Relaxed structures from a DFT study of Si on Rh's site at the 1/2⟨110⟩ 60° dislocation in Rh (Fm-3m)

They can include metastable forms and reference structures, such as a clean host or a free molecule. Learned potentials proposed many of the starting structures, and made any amorphous part.

The defect in the dipole's cell (Rh629Si), relaxed in PBEsol with the first 420 atoms held:
630
Lattice="40.6923 0 -0.6684 1.2043 26.2167 0.6924 0 0 8.0214" pbc="T T T"
Rh 19.523 1.009 -0.283
Rh 39.639 9.877 -0.299
Rh 29.058 0.848 -0.168
Rh 24.29 0.858 -0.246
Rh 25.884 3.016 -0.175
Rh 21.156 3.115 -0.21
Rh 22.783 5.244 -0.15
Rh 38.204 7.618 -0.202
Rh 35.098 9.699 -0.171
Rh 36.579 11.949 -0.233
Rh 33.828 0.95 -0.06
Rh 30.61 3.037 -0.112
Rh 35.337 3.162 -0.056
Rh 27.461 5.187 -0.125
Rh 32.133 5.243 -0.098
Rh 36.815 5.379 -0.078
Rh 33.62 7.463 -0.122
Rh 38.6 1.124 0.007
Rh 40.088 3.338 0.003
Rh 2.021 7.829 0.24
Rh 33.509 24.956 0.602
Rh 0.868 5.543 0.703
Rh 35.343 20.712 0.672
Rh 36.815 22.917 0.705
Rh 38.303 25.131 0.701
Rh 2.701 1.299 0.774
Rh 40.088 20.876 0.786
Rh 41.566 23.092 0.764
Rh 7.524 1.367 0.937
Rh 4.237 3.482 0.891
Rh 40.325 14.306 0.942
Rh 38.699 18.637 0.91
Rh 17.13 1.117 1.041
Rh 12.33 1.321 1.006
Rh 9.119 3.534 1.036
Rh 40.47 7.722 1.049
Rh 38.845 12.043 1.031
Rh 37.264 16.377 1.008
Rh 26.672 0.838 1.121
Rh 21.91 0.917 1.071
Rh 23.523 3.05 1.142
Rh 18.78 3.206 1.115
Rh 13.991 3.427 1.091
Rh 5.761 5.64 1.101
Rh 37.373 9.78 1.11
Rh 35.793 14.118 1.095
Rh 31.446 0.884 1.229
Rh 28.246 3.013 1.191
Rh 25.124 5.201 1.198
Rh 29.797 5.202 1.227
Rh 20.435 5.313 1.179
Rh 34.471 5.305 1.249
Rh 15.682 5.508 1.171
Rh 10.679 5.668 1.161
Rh 31.317 7.41 1.23
Rh 35.918 7.533 1.186
Rh 13.092 7.872 1.235
Rh 32.817 9.634 1.207
Rh 34.31 11.87 1.167
Rh 36.211 1.033 1.312
Rh 32.972 3.09 1.255
Rh 37.709 3.246 1.306
Rh 39.172 5.462 1.281
Rh 8.712 7.89 1.279
Rh 14.644 9.988 1.295
Rh 10.167 10.113 1.344
Rh 4.257 7.856 1.431
Rh 5.706 10.07 1.444
Rh 7.198 12.293 1.428
Rh 11.697 12.292 1.371
Rh 13.247 14.443 1.402
Rh 8.709 14.504 1.432
Rh 2.382 25.305 1.436
Rh 2.685 12.212 1.54
Rh 4.172 14.444 1.496
Rh 1.112 16.556 1.548
Rh 5.676 16.668 1.478
Rh 10.244 16.691 1.451
Rh 2.59 18.792 1.498
Rh 7.199 18.879 1.478
Rh 11.812 18.861 1.483
Rh 4.077 21.012 1.474
Rh 13.427 21.012 1.526
Rh 8.749 21.069 1.501
Rh 5.6 23.218 1.488
Rh 7.151 25.407 1.544
Rh 1.209 9.975 1.613
Rh 15.054 23.141 1.586
Rh 10.326 23.24 1.551
Rh 11.919 25.398 1.622
Rh 16.687 25.248 1.658
Rh 31.1 24.913 1.846
Rh 34.413 22.821 1.972
Rh 35.906 25.035 1.999
Rh 0.304 1.219 2.051
Rh 1.797 3.434 2.077
Rh 37.731 20.793 2.1
Rh 39.194 23.009 2.075
Rh 40.692 25.222 2.07
Rh 5.11 1.342 2.204
Rh 40.986 18.722 2.196
Rh 9.931 1.367 2.315
Rh 6.673 3.512 2.323
Rh 3.327 5.594 2.303
Rh 41.111 12.137 2.288
Rh 39.531 16.474 2.272
Rh 36.434 18.532 2.334
Rh 24.29 0.858 2.428
Rh 19.523 1.009 2.391
Rh 14.732 1.227 2.363
Rh 16.392 3.313 2.441
Rh 11.568 3.517 2.406
Rh 39.639 9.877 2.374
Rh 36.579 11.949 2.441
Rh 38.059 14.212 2.351
Rh 35.003 16.28 2.438
Rh 29.058 0.848 2.506
Rh 25.884 3.016 2.499
Rh 21.156 3.115 2.464
Rh 22.783 5.244 2.524
Rh 27.461 5.187 2.549
Rh 18.073 5.403 2.511
Rh 13.223 5.612 2.504
Rh 8.193 5.663 2.482
Rh 38.204 7.618 2.472
Rh 35.098 9.699 2.502
Rh 33.828 0.95 2.613
Rh 30.61 3.037 2.562
Rh 35.337 3.162 2.617
Rh 32.133 5.243 2.576
Rh 36.815 5.379 2.596
Rh 33.62 7.463 2.552
Rh 15.296 7.746 2.563
Rh 10.905 7.923 2.589
Rh 38.6 1.124 2.681
Rh 40.088 3.338 2.677
Rh 6.492 7.859 2.666
Rh 7.936 10.096 2.723
Rh 12.404 10.082 2.652
Rh 9.446 12.31 2.731
Rh 4.946 12.263 2.812
Rh 6.442 14.485 2.795
Rh 10.978 14.492 2.751
Rh 3.393 16.621 2.843
Rh 7.96 16.694 2.798
Rh 12.528 16.655 2.783
Rh 4.893 18.845 2.82
Rh 9.506 18.885 2.816
Rh 1.739 20.95 2.801
Rh 6.413 21.054 2.822
Rh 3.238 23.165 2.794
Rh 4.764 25.371 2.82
Rh 2.021 7.829 2.913
Rh 3.464 10.04 2.855
Rh 1.901 14.385 2.884
Rh 11.086 21.055 2.852
Rh 7.963 23.243 2.859
Rh 12.687 23.206 2.908
Rh 9.538 25.418 2.928
Rh 14.3 25.339 2.979
Rh 35.343 20.712 3.346
Rh 33.509 24.956 3.276
Rh 2.701 1.299 3.447
Rh 0.868 5.543 3.376
Rh 36.815 22.917 3.379
Rh 41.566 23.092 3.438
Rh 38.303 25.131 3.375
Rh 40.088 20.876 3.459
Rh 7.524 1.367 3.611
Rh 4.237 3.482 3.565
Rh 40.325 14.306 3.616
Rh 38.699 18.637 3.584
Rh 21.91 0.917 3.744
Rh 17.13 1.117 3.714
Rh 12.33 1.321 3.679
Rh 9.119 3.534 3.71
Rh 40.47 7.722 3.722
Rh 38.845 12.043 3.705
Rh 37.264 16.377 3.682
Rh 26.672 0.838 3.795
Rh 23.523 3.05 3.816
Rh 18.78 3.206 3.788
Rh 13.991 3.427 3.765
Rh 15.682 5.508 3.845
Rh 5.761 5.64 3.775
Rh 10.679 5.668 3.835
Rh 37.373 9.78 3.784
Rh 34.31 11.87 3.84
Rh 35.793 14.118 3.769
Rh 31.446 0.884 3.903
Rh 28.247 3.013 3.864
Rh 32.972 3.09 3.929
Rh 25.124 5.201 3.871
Rh 29.797 5.202 3.901
Rh 20.435 5.313 3.852
Rh 34.471 5.305 3.923
Rh 31.317 7.41 3.904
Rh 35.918 7.533 3.86
Rh 13.092 7.872 3.909
Rh 32.817 9.634 3.881
Rh 36.211 1.033 3.985
Rh 37.709 3.246 3.98
Rh 39.172 5.462 3.955
Rh 8.712 7.89 3.953
Rh 14.644 9.988 3.969
Rh 10.167 10.113 4.018
Rh 11.697 12.292 4.044
Rh 4.257 7.856 4.105
Rh 5.706 10.07 4.117
Rh 7.198 12.293 4.102
Rh 13.247 14.443 4.076
Rh 8.709 14.504 4.106
Rh 10.244 16.691 4.125
Rh 4.077 21.012 4.148
Rh 2.382 25.305 4.11
Rh 2.685 12.212 4.213
Rh 4.172 14.444 4.17
Rh 1.112 16.556 4.222
Rh 5.676 16.668 4.152
Rh 2.59 18.792 4.172
Rh 7.199 18.879 4.152
Rh 11.812 18.861 4.156
Rh 13.427 21.012 4.2
Rh 8.749 21.069 4.175
Rh 5.6 23.218 4.161
Rh 10.326 23.24 4.225
Rh 7.151 25.407 4.217
Rh 1.209 9.975 4.286
Rh 15.054 23.141 4.26
Rh 16.687 25.248 4.332
Rh 11.919 25.398 4.295
Rh 31.1 24.913 4.519
Rh 34.413 22.821 4.646
Rh 0.304 1.219 4.725
Rh 39.194 23.009 4.749
Rh 35.906 25.035 4.672
Rh 40.692 25.222 4.744
Rh 1.797 3.434 4.751
Rh 37.731 20.793 4.774
Rh 5.11 1.342 4.877
Rh 39.531 16.474 4.946
Rh 40.986 18.722 4.87
Rh 14.732 1.227 5.036
Rh 9.931 1.367 4.989
Rh 6.672 3.512 4.996
Rh 3.327 5.594 4.977
Rh 39.639 9.877 5.048
Rh 41.111 12.137 4.962
Rh 38.059 14.212 5.025
Rh 36.434 18.532 5.008
Rh 24.29 0.858 5.102
Rh 19.523 1.009 5.065
Rh 21.156 3.115 5.138
Rh 16.392 3.313 5.115
Rh 11.568 3.517 5.079
Rh 38.204 7.618 5.146
Rh 36.579 11.949 5.114
Rh 35.003 16.28 5.112
Rh 29.058 0.848 5.18
Rh 25.884 3.016 5.173
Rh 30.61 3.037 5.236
Rh 22.783 5.244 5.198
Rh 27.461 5.187 5.223
Rh 32.133 5.243 5.25
Rh 18.073 5.403 5.184
Rh 13.223 5.612 5.177
Rh 8.193 5.663 5.156
Rh 33.62 7.463 5.226
Rh 15.296 7.746 5.237
Rh 35.098 9.699 5.176
Rh 33.828 0.95 5.287
Rh 35.337 3.162 5.291
Rh 40.088 3.338 5.35
Rh 36.815 5.379 5.27
Rh 6.492 7.859 5.34
Rh 10.905 7.923 5.263
Rh 12.404 10.082 5.325
Rh 38.6 1.124 5.354
Rh 7.936 10.096 5.397
Rh 9.446 12.31 5.404
Rh 10.978 14.492 5.425
Rh 3.464 10.04 5.529
Rh 4.946 12.263 5.486
Rh 6.442 14.485 5.469
Rh 3.393 16.621 5.517
Rh 7.96 16.694 5.472
Rh 12.528 16.655 5.456
Rh 4.893 18.845 5.494
Rh 9.506 18.885 5.49
Rh 1.739 20.95 5.475
Rh 6.413 21.054 5.496
Rh 11.086 21.055 5.526
Rh 3.238 23.165 5.468
Rh 7.963 23.243 5.533
Rh 4.764 25.371 5.494
Rh 2.021 7.829 5.587
Rh 1.901 14.385 5.557
Rh 12.687 23.206 5.582
Rh 9.538 25.418 5.602
Rh 14.3 25.339 5.653
Rh 33.509 24.956 5.95
Rh 0.868 5.543 6.05
Rh 35.343 20.712 6.02
Rh 38.303 25.131 6.049
Rh 2.701 1.299 6.121
Rh 40.088 20.876 6.133
Rh 36.815 22.917 6.052
Rh 41.566 23.092 6.112
Rh 4.237 3.482 6.239
Rh 7.524 1.367 6.284
Rh 40.325 14.306 6.29
Rh 38.699 18.637 6.258
Rh 21.91 0.917 6.418
Rh 17.13 1.117 6.388
Rh 12.33 1.321 6.353
Rh 13.991 3.427 6.438
Rh 9.119 3.534 6.383
Rh 5.761 5.64 6.449
Rh 40.47 7.722 6.396
Rh 38.845 12.043 6.378
Rh 35.793 14.118 6.442
Rh 37.264 16.377 6.356
Rh 26.672 0.838 6.469
Rh 23.523 3.05 6.489
Rh 28.247 3.013 6.538
Rh 18.78 3.206 6.462
Rh 25.124 5.201 6.545
Rh 20.435 5.313 6.526
Rh 15.682 5.508 6.518
Rh 10.679 5.668 6.509
Rh 35.918 7.533 6.533
Rh 37.373 9.78 6.457
Rh 34.31 11.87 6.514
Rh 31.446 0.884 6.576
Rh 32.972 3.09 6.603
Rh 29.797 5.202 6.575
Rh 34.471 5.305 6.596
Rh 39.172 5.462 6.629
Rh 31.317 7.41 6.577
Rh 8.712 7.89 6.627
Rh 13.092 7.872 6.583
Rh 32.817 9.634 6.554
Rh 14.644 9.988 6.643
Rh 36.211 1.033 6.659
Rh 37.709 3.246 6.654
Rh 10.167 10.113 6.691
Rh 11.697 12.292 6.718
Rh 4.257 7.856 6.778
Rh 5.706 10.071 6.791
Rh 7.198 12.293 6.775
Rh 4.172 14.444 6.843
Rh 13.247 14.443 6.75
Rh 8.709 14.504 6.78
Rh 5.676 16.668 6.826
Rh 10.244 16.691 6.799
Rh 2.59 18.792 6.846
Rh 7.199 18.879 6.826
Rh 11.812 18.861 6.83
Rh 4.077 21.012 6.821
Rh 8.749 21.069 6.848
Rh 5.6 23.218 6.835
Rh 2.382 25.305 6.784
Rh 2.685 12.212 6.887
Rh 1.112 16.556 6.895
Rh 13.427 21.012 6.874
Rh 15.054 23.141 6.934
Rh 10.326 23.24 6.898
Rh 7.151 25.407 6.891
Rh 1.209 9.975 6.96
Rh 16.687 25.248 7.006
Rh 11.919 25.398 6.969
Rh 31.1 24.913 7.193
Rh 34.413 22.821 7.319
Rh 35.906 25.035 7.346
Rh 0.304 1.219 7.398
Rh 1.797 3.434 7.424
Rh 37.731 20.793 7.447
Rh 39.194 23.009 7.422
Rh 40.692 25.222 7.417
Rh 40.986 18.722 7.544
Rh 5.11 1.342 7.551
Rh 41.111 12.137 7.635
Rh 39.531 16.474 7.62
Rh 14.732 1.227 7.71
Rh 9.931 1.367 7.662
Rh 6.672 3.512 7.67
Rh 3.327 5.594 7.651
Rh 38.059 14.212 7.698
Rh 36.434 18.532 7.681
Rh 16.392 3.313 7.788
Rh 11.568 3.517 7.753
Rh 8.193 5.663 7.829
Rh 35.003 16.28 7.785
Rh 18.073 5.403 7.858
Rh 13.223 5.612 7.851
Rh 15.296 7.746 7.911
Rh 10.905 7.924 7.936
Rh 6.492 7.859 8.014
Rh 12.404 10.082 7.999
Rh 7.936 10.096 8.07
Rh 9.446 12.31 8.078
Rh 6.442 14.485 8.143
Rh 10.978 14.492 8.1
Rh 7.96 16.694 8.146
Rh 12.528 16.655 8.131
Rh 1.739 20.95 8.149
Rh 3.238 23.165 8.142
Rh 3.464 10.04 8.202
Rh 4.946 12.263 8.16
Rh 1.901 14.385 8.232
Rh 3.393 16.621 8.191
Rh 4.893 18.845 8.168
Rh 9.506 18.885 8.164
Rh 6.413 21.054 8.171
Rh 11.086 21.055 8.2
Rh 7.963 23.243 8.207
Rh 4.764 25.371 8.168
Rh 12.687 23.206 8.256
Rh 14.3 25.339 8.327
Rh 9.538 25.418 8.276
Rh 33.525 14.043 -0.162
Rh 24.398 7.395 -0.108
Rh 29.011 7.377 -0.103
Rh 19.806 7.525 -0.113
Rh 25.966 9.562 -0.078
Rh 30.534 9.587 -0.103
Rh 21.406 9.664 -0.066
Rh 27.5 11.752 -0.056
Rh 32.039 11.812 -0.12
Rh 22.966 11.816 -0.03
Rh 24.507 13.985 -0.011
Rh 29.009 13.965 -0.049
Rh 26.013 16.134 0.018
Rh 27.494 18.363 0.099
Rh 23.121 18.393 0.151
Rh 25.533 20.58 0.218
Rh 30.447 20.614 0.277
Rh 27.093 22.719 0.343
Rh 22.221 22.829 0.29
Rh 23.882 24.934 0.372
Rh 28.687 24.889 0.44
Rh 31.972 22.772 0.485
Rh 34.188 18.425 1.138
Rh 22.096 7.446 1.226
Rh 26.704 7.372 1.234
Rh 17.535 7.625 1.223
Rh 31.264 13.992 1.238
Rh 32.741 16.215 1.199
Rh 23.681 9.598 1.265
Rh 28.251 9.561 1.25
Rh 19.14 9.758 1.275
Rh 25.234 11.757 1.296
Rh 29.769 11.771 1.254
Rh 20.703 11.898 1.317
Rh 16.198 12.117 1.34
Rh 26.758 13.946 1.322
Rh 28.27 16.159 1.328
Rh 22.264 14.035 1.362
Rh 17.768 14.253 1.382
Rh 23.807 16.173 1.383
Rh 19.329 16.388 1.43
Rh 14.81 16.589 1.444
Rh 29.716 18.398 1.386
Rh 25.303 18.326 1.469
Rh 20.915 18.507 1.497
Rh 16.407 18.732 1.492
Rh 18.139 20.853 1.542
Rh 22.987 20.649 1.559
Rh 28.013 20.588 1.573
Rh 24.647 22.739 1.648
Rh 19.819 22.942 1.613
Rh 32.882 20.66 1.747
Rh 29.535 22.742 1.728
Rh 26.28 24.888 1.736
Rh 21.48 25.027 1.691
Rh 33.525 14.043 2.511
Rh 24.398 7.395 2.566
Rh 29.012 7.377 2.571
Rh 19.805 7.525 2.561
Rh 25.964 9.57 2.596
Rh 30.535 9.587 2.571
Rh 21.406 9.666 2.607
Rh 16.886 9.869 2.619
Rh 22.967 11.813 2.645
Rh 27.504 11.75 2.616
Rh 32.039 11.811 2.554
Rh 29.011 13.96 2.623
Rh 30.491 16.185 2.61
Rh 31.95 18.398 2.621
Rh 18.448 12.002 2.666
Rh 13.95 12.223 2.691
Rh 24.516 13.963 2.677
Rh 20.015 14.143 2.71
Rh 15.513 14.36 2.73
Rh 26.038 16.137 2.712
Rh 21.574 16.272 2.755
Rh 17.086 16.497 2.776
Rh 23.117 18.38 2.821
Rh 27.497 18.355 2.774
Rh 18.677 18.633 2.831
Rh 14.116 18.808 2.824
Rh 25.524 20.584 2.895
Rh 20.529 20.748 2.885
Rh 15.776 20.943 2.873
Rh 17.431 23.05 2.937
Rh 30.447 20.614 2.951
Rh 27.09 22.719 3.016
Rh 22.229 22.821 2.964
Rh 23.881 24.932 3.047
Rh 19.081 25.139 3.011
Rh 28.685 24.888 3.114
Rh 31.972 22.772 3.159
Rh 34.188 18.425 3.812
Rh 22.096 7.446 3.9
Rh 26.703 7.373 3.905
Rh 17.535 7.624 3.897
Rh 23.681 9.597 3.94
Rh 28.252 9.561 3.925
Rh 19.14 9.757 3.948
Rh 29.769 11.771 3.929
Rh 31.264 13.992 3.913
Rh 32.741 16.215 3.869
Rh 25.236 11.753 3.966
Rh 20.702 11.898 3.995
Rh 16.198 12.117 4.015
Rh 26.762 13.945 3.99
Rh 22.264 14.033 4.029
Rh 28.272 16.159 4.005
Rh 17.767 14.252 4.058
Rh 23.807 16.169 4.091
Rh 19.329 16.387 4.108
Rh 14.81 16.588 4.114
Rh 25.302 18.327 4.139
Rh 29.714 18.399 4.064
Rh 20.923 18.506 4.164
Rh 16.407 18.732 4.165
Rh 22.977 20.64 4.229
Rh 28.012 20.589 4.245
Rh 18.138 20.852 4.217
Rh 24.644 22.736 4.324
Rh 19.819 22.942 4.286
Rh 32.882 20.66 4.421
Rh 29.535 22.742 4.402
Rh 26.279 24.887 4.411
Rh 21.48 25.028 4.363
Rh 24.398 7.394 5.24
Rh 29.011 7.377 5.245
Rh 19.805 7.524 5.234
Rh 30.534 9.587 5.245
Rh 32.039 11.812 5.228
Rh 33.524 14.043 5.185
Rh 25.966 9.562 5.271
Rh 21.406 9.663 5.279
Rh 16.887 9.869 5.293
Rh 22.966 11.812 5.32
Rh 27.5 11.752 5.291
Rh 18.446 12.003 5.339
Rh 29.009 13.964 5.297
Rh 30.502 16.185 5.284
Rh 31.951 18.399 5.296
Rh 13.949 12.223 5.365
Rh 24.514 13.96 5.351
Rh 20.018 14.14 5.386
Rh 15.512 14.36 5.404
Rh 26.009 16.136 5.405
Rh 21.6 16.266 5.45
Rh 17.075 16.499 5.45
Rh 23.129 18.361 5.516
Rh 27.492 18.364 5.451
Rh 18.681 18.629 5.503
Rh 14.115 18.807 5.498
Rh 15.775 20.942 5.547
Rh 25.526 20.58 5.57
Rh 30.446 20.614 5.625
Rh 20.531 20.745 5.558
Rh 22.22 22.828 5.639
Rh 17.431 23.05 5.611
Rh 27.091 22.72 5.691
Rh 23.881 24.933 5.721
Rh 19.081 25.139 5.685
Rh 31.972 22.772 5.832
Rh 28.686 24.888 5.788
Rh 32.744 16.215 6.545
Rh 34.188 18.426 6.485
Rh 22.096 7.447 6.573
Rh 26.704 7.37 6.581
Rh 17.537 7.627 6.571
Rh 23.682 9.603 6.614
Rh 28.251 9.561 6.598
Rh 19.143 9.763 6.622
Rh 25.232 11.761 6.644
Rh 29.768 11.771 6.602
Rh 31.263 13.992 6.586
Rh 20.701 11.892 6.666
Rh 16.199 12.118 6.688
Rh 26.764 13.94 6.667
Rh 22.276 14.049 6.705
Rh 17.769 14.255 6.731
Si 23.814 16.153 6.745
Rh 28.266 16.161 6.678
Rh 29.712 18.396 6.735
Rh 19.334 16.386 6.78
Rh 14.808 16.588 6.79
Rh 25.291 18.298 6.814
Rh 20.919 18.512 6.84
Rh 16.407 18.731 6.839
Rh 23 20.64 6.899
Rh 28.013 20.592 6.919
Rh 18.139 20.852 6.89
Rh 24.645 22.735 6.997
Rh 19.82 22.942 6.96
Rh 21.48 25.028 7.037
Rh 32.882 20.66 7.094
Rh 29.538 22.743 7.076
Rh 26.28 24.887 7.084
Rh 16.887 9.869 7.966
Rh 18.448 12.004 8.014
Rh 13.949 12.223 8.038
Rh 30.502 16.185 7.955
Rh 31.951 18.399 7.969
Rh 20.018 14.141 8.055
Rh 15.512 14.359 8.077
Rh 21.607 16.269 8.081
Rh 17.075 16.498 8.123
Rh 18.679 18.63 8.178
Rh 14.116 18.807 8.172
Rh 20.532 20.745 8.232
Rh 15.775 20.942 8.22
Rh 17.431 23.05 8.285
Rh 19.081 25.139 8.359
